Relaxed surfaces of TiPd3 (P63/mmc)

Miller indices refer to the conventional cell with roughly a = 5.5 Å, c = 9.0 Å. A slab's termination, or an adsorbate's site, needn't be the most stable one. Unless it was free, the lattice is the bulk crystal's, which may come from another functional.

A (0001) slab (12 Pd and 4 Ti atoms), relaxed in RPBE with the first 8 atoms held:
16
Lattice="5.5966 0 0 -2.7983 4.8468 0 0 0 21.5553" pbc="T T F"
Pd 1.395 0.806 9.635
Pd 4.201 0.806 9.635
Ti 0 3.231 9.635
Pd 2.798 3.236 9.635
Ti 0 0 11.92
Pd 2.798 0 11.92
Pd -1.399 2.423 11.92
Pd 1.399 2.423 11.92
Pd -1.365 2.443 7.372
Pd 1.365 2.443 7.372
Pd 0 4.808 7.372
Ti 0 0 7.589
Ti 2.798 1.616 14.024
Pd 0 1.584 14.183
Pd -1.427 4.055 14.183
Pd 1.427 4.055 14.183

A (0001) slab (12 Pd and 4 Ti atoms), relaxed in RPBE with the first 8 atoms held:
16
Lattice="5.5966 0 0 -2.7983 4.8468 0 0 0 21.5553" pbc="T T F"
Pd -1.365 2.443 6.122
Pd 1.365 2.443 6.122
Pd 0 4.808 6.122
Ti 0 0 6.339
Pd 1.395 0.806 8.385
Pd 4.201 0.806 8.385
Ti 0 3.231 8.385
Pd 2.798 3.236 8.385
Pd -1.396 2.425 10.678
Pd 1.396 2.425 10.678
Pd 0 4.843 10.678
Ti 0 0 10.789
Ti 2.798 1.616 12.775
Pd 0 1.588 12.971
Pd -1.423 4.053 12.971
Pd 1.423 4.053 12.971

A (0001) slab (12 Pd and 4 Ti atoms), relaxed in RPBE with the first 8 atoms held:
16
Lattice="5.5966 0 0 -2.7983 4.8468 0 0 0 21.5553" pbc="T T F"
Pd 0 1.584 6.122
Pd -1.427 4.055 6.122
Pd 1.427 4.055 6.122
Ti 2.798 1.616 6.282
Ti 0 0 8.385
Pd 2.798 0 8.385
Pd -1.399 2.423 8.385
Pd 1.399 2.423 8.385
Pd 1.399 0.808 10.664
Pd 4.197 0.808 10.664
Pd 2.798 3.231 10.664
Ti 0 3.231 10.911
Ti 0 0 12.7
Pd -1.376 2.437 13.004
Pd 1.376 2.437 13.004
Pd 0 4.82 13.004

A (0001) slab with H added as an adsorbate (1 H, 12 Pd and 4 Ti atoms), relaxed in RPBE with the first 8 atoms held:
17
Lattice="5.5966 0 0 -2.7983 4.8468 0 0 0 21.5553" pbc="T T F"
Pd -1.365 2.443 6.122
Pd 1.365 2.443 6.122
Pd 0 4.808 6.122
Ti 0 0 6.339
Pd 1.395 0.806 8.385
Pd 4.201 0.806 8.385
Ti 0 3.231 8.385
Pd 2.798 3.236 8.385
Ti 0 0 10.722
Pd -1.397 2.425 10.693
Pd 1.397 2.425 10.693
Pd 0 4.844 10.693
Ti 2.798 1.616 12.747
Pd 0 1.594 12.994
Pd -1.418 4.05 12.994
Pd 1.418 4.05 12.994
H 0 0 13.943

A (0001) slab with H added as an adsorbate (1 H, 12 Pd and 4 Ti atoms), relaxed in RPBE with the first 8 atoms held:
17
Lattice="5.5966 0 0 -2.7983 4.8468 0 0 0 21.5553" pbc="T T F"
Pd 0 1.584 6.122
Pd -1.427 4.055 6.122
Pd 1.427 4.055 6.122
Ti 2.798 1.616 6.282
Ti 0 0 8.385
Pd 2.798 0 8.385
Pd -1.399 2.423 8.385
Pd 1.399 2.423 8.385
Pd 1.401 0.809 10.676
Pd 4.195 0.809 10.676
Pd 2.798 3.229 10.676
Ti 0 3.231 10.818
Ti 0 0 12.678
Pd -1.379 2.435 13.009
Pd 1.379 2.435 13.009
Pd 0 4.824 13.009
H 0 3.231 13.958

A (0001) slab with H added as an adsorbate (1 H, 12 Pd and 4 Ti atoms), relaxed in RPBE with the first 8 atoms held:
17
Lattice="5.5966 0 0 -2.7983 4.8468 0 0 0 21.5553" pbc="T T F"
Pd -1.365 2.443 6.122
Pd 1.365 2.443 6.122
Pd 0 4.808 6.122
Ti 0 0 6.339
Pd 1.395 0.806 8.385
Pd 4.201 0.806 8.385
Ti 0 3.231 8.385
Pd 2.798 3.236 8.385
Pd -1.39 2.416 10.682
Pd 1.402 2.421 10.71
Ti -2.779 4.836 10.724
Pd 0.011 4.843 10.682
Ti 2.818 1.604 12.778
Pd -1.409 4.045 12.941
Pd 0.028 1.595 12.985
Pd 1.431 4.025 12.985
H 4.46 0.656 13.976

A (0001) slab with CO added as an adsorbate (1 C, 1 O, 12 Pd and 4 Ti atoms), relaxed in RPBE with the first 8 atoms held:
18
Lattice="5.5966 0 0 -2.7983 4.8468 0 0 0 21.5553" pbc="T T F"
Pd -1.365 2.443 6.122
Pd 1.365 2.443 6.122
Pd 0 4.808 6.122
Ti 0 0 6.339
Pd 1.395 0.806 8.385
Pd 4.201 0.806 8.385
Ti 0 3.231 8.385
Pd 2.798 3.236 8.385
Ti 0 0 10.66
Pd -1.398 2.424 10.707
Pd 1.399 2.424 10.707
Pd 0 4.846 10.707
Ti 2.799 1.616 12.777
Pd 0.001 1.595 13.026
Pd -1.416 4.049 13.027
Pd 1.418 4.05 13.026
C 0.001 0 14.436
O 0.001 0 15.621

A (0001) slab with CO added as an adsorbate (1 C, 1 O, 12 Pd and 4 Ti atoms), relaxed in RPBE with the first 8 atoms held:
18
Lattice="5.5966 0 0 -2.7983 4.8468 0 0 0 21.5553" pbc="T T F"
Pd -1.365 2.443 6.122
Pd 1.365 2.443 6.122
Pd 0 4.808 6.122
Ti 0 0 6.339
Pd 1.395 0.806 8.385
Pd 4.201 0.806 8.385
Ti 0 3.231 8.385
Pd 2.798 3.236 8.385
Pd -1.373 2.412 10.675
Pd 1.419 2.412 10.699
Ti -2.794 4.845 10.71
Pd 0.023 4.83 10.675
Ti 2.712 1.666 12.881
Pd -1.481 4.087 12.894
Pd -0.081 1.632 13.006
Pd 1.345 4.101 13.006
C 1.46 2.39 14.491
O 1.095 2.6 15.594

A (0001) slab with CO added as an adsorbate (1 C, 1 O, 12 Pd and 4 Ti atoms), relaxed in RPBE with the first 8 atoms held:
18
Lattice="5.5966 0 0 -2.7983 4.8468 0 0 0 21.5553" pbc="T T F"
Pd 0 1.584 6.122
Pd -1.427 4.055 6.122
Pd 1.427 4.055 6.122
Ti 2.798 1.616 6.282
Ti 0 0 8.385
Pd 2.798 0 8.385
Pd -1.399 2.423 8.385
Pd 1.399 2.423 8.385
Pd 1.403 0.809 10.691
Pd 4.194 0.809 10.691
Ti 0 3.231 10.749
Pd 2.799 3.226 10.691
Ti -2.798 4.846 12.707
Pd -1.378 2.434 13.043
Pd 1.379 2.434 13.043
Pd 0.001 4.822 13.043
C 0.001 3.23 14.456
O 0.001 3.23 15.64

A (0001) slab with CO added as an adsorbate (1 C, 1 O, 12 Pd and 4 Ti atoms), relaxed in RPBE with the first 8 atoms held:
18
Lattice="5.5966 0 0 -2.7983 4.8468 0 0 0 21.5553" pbc="T T F"
Pd 0 1.584 6.122
Pd -1.427 4.055 6.122
Pd 1.427 4.055 6.122
Ti 2.798 1.616 6.282
Ti 0 0 8.385
Pd 2.798 0 8.385
Pd -1.399 2.423 8.385
Pd 1.399 2.423 8.385
Pd 1.407 0.81 10.663
Pd 4.199 0.808 10.661
Pd 2.802 3.227 10.662
Ti 0.005 3.23 10.87
Ti 2.802 4.839 12.772
Pd -1.373 2.429 12.971
Pd 1.385 2.428 12.972
Pd 0.006 4.819 12.969
C 2.782 4.739 14.925
O 2.772 4.691 16.078
